TiNAt (Pmmn)

This crystal was derived from HfNAt (Pmmn; itself a constructed crystal) by replacing Hf by Ti.

Structure relaxed by r2SCAN+D3(BJ) in the program VASP. Relaxed separately: the hybrid HSE06+D3(BJ) (VASP), rev-vdW-DF2 (VASP) and the machine-learned potential PET-MAD-S 1.6+D3(BJ).

Computing times, on virtual CPUs of a shared Intel Xeon server
Method | k-points | One run
r2SCAN+D3(BJ) (VASP) | 6×6×3 | 2.8 min on 1 CPU
rev-vdW-DF2 (VASP) | 6×6×3 | 1.7 min on 1 CPU
B3PW91 (VASP) | 4×3×2 | 3.3 min on 4 CPUs
HSE06+D3(BJ) (VASP) | 4×4×2 | 3.4 min on 16 CPUs
PET-MAD-S 1.6+D3(BJ) | n/a | under 1 s on 1 CPU
One run is the wall time to compute the 6-atom cell from scratch, at fixed geometry with those k-points, plus any analysis of its bands, orbitals and charges, which differs between methods. Semilocal runs correct the energies, forces and stresses of HSE06+D3(BJ) (VASP) for a coarse k-mesh, and a single run's time leaves them out.

HSE06+D3(BJ) (VASP): In tests on layered crystals, this functional made a layer's own lattice about 1% too small, and put the layers about 3% too close.

Property | r2SCAN+D3(BJ) | HSE06+D3(BJ) | rev-vdW-DF2 | PET-MAD-S 1.6+D3(BJ)
Formation energy (eV/atom) | −1.395 | −1.356 | −1.261 | −1.354
Volume per atom (Å³) | 21.77 | 20.40 | 21.87 | 21.30
Bulk modulus (GPa) | 48 | n/a | 44 | 50
Shear modulus (GPa) | 32 | n/a | 30 | 31
Highest TO phonon at Γ (cm⁻¹) | n/a | n/a | 593 | 632

It has no band gap in r2SCAN+D3(BJ). It has none in HSE06+D3(BJ) either. VdW-DF2 in the program VASP disagrees on the volume per atom, giving 24.23 Å³.

At 0 K, rev-vdW-DF2 finds no imaginary vibration at the zone centre.

The crystal is orthorhombic, Pmmn (No. 59, origin choice 1), with a = 3.566 Å, b = 3.966 Å, c = 9.235 Å. Its sites are N 2b (0, 1/2, 0.034); Ti 2a (0, 0, 0.071); At 2b (1/2, 0, 0.320). Ti has 2 At at 2.91 and 4 N at 2.01 to 2.03 Å.